Relaxed crystal structures

ScMg2Si2 (P4/mbm), relaxed in r2SCAN:
{"group": "P4/mbm", "cell": {"a": 6.882, "c": 7.983}, "sites": [["Sc", "4g", 0.1791, 0.6791, 0], ["Mg", "4h", 0.1777, 0.6777, 0.5], ["Mg", "4e", 0, 0, 0.2395], ["Si", "8k", 0.3799, 0.8799, 0.2461]]}

Y4Mg3Si2 (Amm2), relaxed in r2SCAN:
{"group": "Amm2", "cell": {"a": 4.116, "b": 3.79, "c": 29.273}, "sites": [["Y", "2a", 0, 0, 0], ["Y", "2a", 0, 0, 0.6057], ["Y", "2b", 0.5, 0, 0.1834], ["Y", "2a", 0, 0, 0.7581], ["Mg", "2b", 0.5, 0, 0.321], ["Mg", "2a", 0, 0, 0.8783], ["Mg", "2b", 0.5, 0, 0.4323], ["Si", "2b", 0.5, 0, 0.5275], ["Si", "2b", 0.5, 0, 0.0791]]}

Mg3Zr4Si2 (Amm2), relaxed in r2SCAN:
{"group": "Amm2", "cell": {"a": 3.666, "b": 3.719, "c": 27.548}, "sites": [["Zr", "2a", 0, 0, 0], ["Zr", "2a", 0, 0, 0.6077], ["Zr", "2b", 0.5, 0, 0.1809], ["Zr", "2a", 0, 0, 0.7424], ["Mg", "2b", 0.5, 0, 0.3069], ["Mg", "2a", 0, 0, 0.8692], ["Mg", "2b", 0.5, 0, 0.4299], ["Si", "2b", 0.5, 0, 0.5261], ["Si", "2b", 0.5, 0, 0.0813]]}

Y6Mg5Si4 (Immm), relaxed in r2SCAN:
{"group": "Immm", "cell": {"a": 4.175, "b": 3.789, "c": 46.26}, "sites": [["Mg", "2a", 0, 0, 0], ["Mg", "4i", 0, 0, 0.465], ["Mg", "4i", 0, 0, 0.0675], ["Y", "4i", 0, 0, 0.3891], ["Y", "4j", 0.5, 0, 0.1767], ["Y", "4j", 0.5, 0, 0.2737], ["Si", "4i", 0, 0, 0.1276], ["Si", "4j", 0.5, 0, 0.3393]]}

Th4Mg3Si2 (Amm2), relaxed in r2SCAN:
{"group": "Amm2", "cell": {"a": 4.478, "b": 3.715, "c": 28.687}, "sites": [["Th", "2a", 0, 0, 0], ["Th", "2a", 0, 0, 0.6123], ["Th", "2b", 0.5, 0, 0.1899], ["Th", "2a", 0, 0, 0.7531], ["Mg", "2b", 0.5, 0, 0.3183], ["Mg", "2a", 0, 0, 0.8759], ["Mg", "2b", 0.5, 0, 0.4285], ["Si", "2b", 0.5, 0, 0.5283], ["Si", "2b", 0.5, 0, 0.0818]]}

Y4Mg3Si2 (P2/m), relaxed in r2SCAN:
{"group": "P2/m", "cell": {"a": 7.285, "b": 4.102, "c": 7.912, "beta": 108.6}, "sites": [["Y", "2m", 0.4287, 0, 0.2755], ["Y", "2m", 0.8979, 0, 0.1904], ["Mg", "2n", 0.2224, 0.5, 0.4979], ["Mg", "1e", 0.5, 0.5, 0], ["Si", "2n", 0.1536, 0.5, 0.1115]]}

Y4Mg3Si2 (P2/m), relaxed in r2SCAN:
{"group": "P2/m", "cell": {"a": 7.395, "b": 8.426, "c": 15.269, "beta": 109.12}, "sites": [["Y", "2m", 0.4269, 0, 0.1351], ["Y", "2m", 0.9086, 0, 0.1009], ["Y", "2n", 0.9091, 0.5, 0.099], ["Y", "2j", 0.5, 0.2722, 0], ["Y", "2m", 0.4239, 0, 0.6336], ["Y", "2n", 0.4214, 0.5, 0.6407], ["Y", "2m", 0.9043, 0, 0.5973], ["Y", "2n", 0.8946, 0.5, 0.594], ["Mg", "2n", 0.3876, 0.5, 0.14], ["Mg", "4o", 0.2267, 0.2528, 0.2505], ["Mg", "4o", 0.2269, 0.257, 0.7553], ["Mg", "2l", 0.5, 0.2556, 0.5], ["Si", "4o", 0.155, 0.2473, 0.0551], ["Si", "4o", 0.1548, 0.2513, 0.5581]]}

Er4Mg3Si2 (P2/m), relaxed in r2SCAN:
{"group": "P2/m", "cell": {"a": 7.276, "b": 8.319, "c": 15.149, "beta": 109.12}, "sites": [["Er", "2m", 0.4288, 0, 0.1334], ["Er", "2m", 0.9052, 0, 0.0991], ["Er", "2n", 0.9068, 0.5, 0.0969], ["Er", "2j", 0.5, 0.2728, 0], ["Er", "2m", 0.4236, 0, 0.6359], ["Er", "2n", 0.4241, 0.5, 0.6378], ["Er", "2m", 0.9031, 0, 0.5956], ["Er", "2n", 0.8945, 0.5, 0.5925], ["Mg", "2n", 0.3939, 0.5, 0.1424], ["Mg", "4o", 0.2252, 0.2513, 0.2511], ["Mg", "4o", 0.2289, 0.2595, 0.7562], ["Mg", "2l", 0.5, 0.2507, 0.5], ["Si", "4o", 0.1559, 0.2469, 0.0563], ["Si", "4o", 0.1562, 0.2512, 0.5588]]}

Sc4Mg3Si2 (P2/m), relaxed in r2SCAN:
{"group": "P2/m", "cell": {"a": 6.919, "b": 3.909, "c": 7.477, "beta": 108.65}, "sites": [["Sc", "2m", 0.4237, 0, 0.2749], ["Sc", "2m", 0.8975, 0, 0.1797], ["Mg", "2n", 0.2279, 0.5, 0.5088], ["Mg", "1e", 0.5, 0.5, 0], ["Si", "2n", 0.1578, 0.5, 0.1195]]}

Er4Mg3Si2 (P2/m), relaxed in r2SCAN:
{"group": "P2/m", "cell": {"a": 7.182, "b": 4.061, "c": 7.81, "beta": 108.54}, "sites": [["Er", "2m", 0.4288, 0, 0.2759], ["Er", "2m", 0.8976, 0, 0.1883], ["Mg", "2n", 0.2231, 0.5, 0.4993], ["Mg", "1e", 0.5, 0.5, 0], ["Si", "2n", 0.1549, 0.5, 0.113]]}

Er4Mg3Si2 (Cmmm), relaxed in r2SCAN:
{"group": "Cmmm", "cell": {"a": 10.862, "b": 9.354, "c": 4.228}, "sites": [["Er", "4g", 0.286, 0, 0], ["Er", "4i", 0, 0.193, 0], ["Mg", "4f", 0.25, 0.25, 0.5], ["Mg", "2c", 0.5, 0, 0.5], ["Si", "4h", 0.1087, 0, 0.5]]}
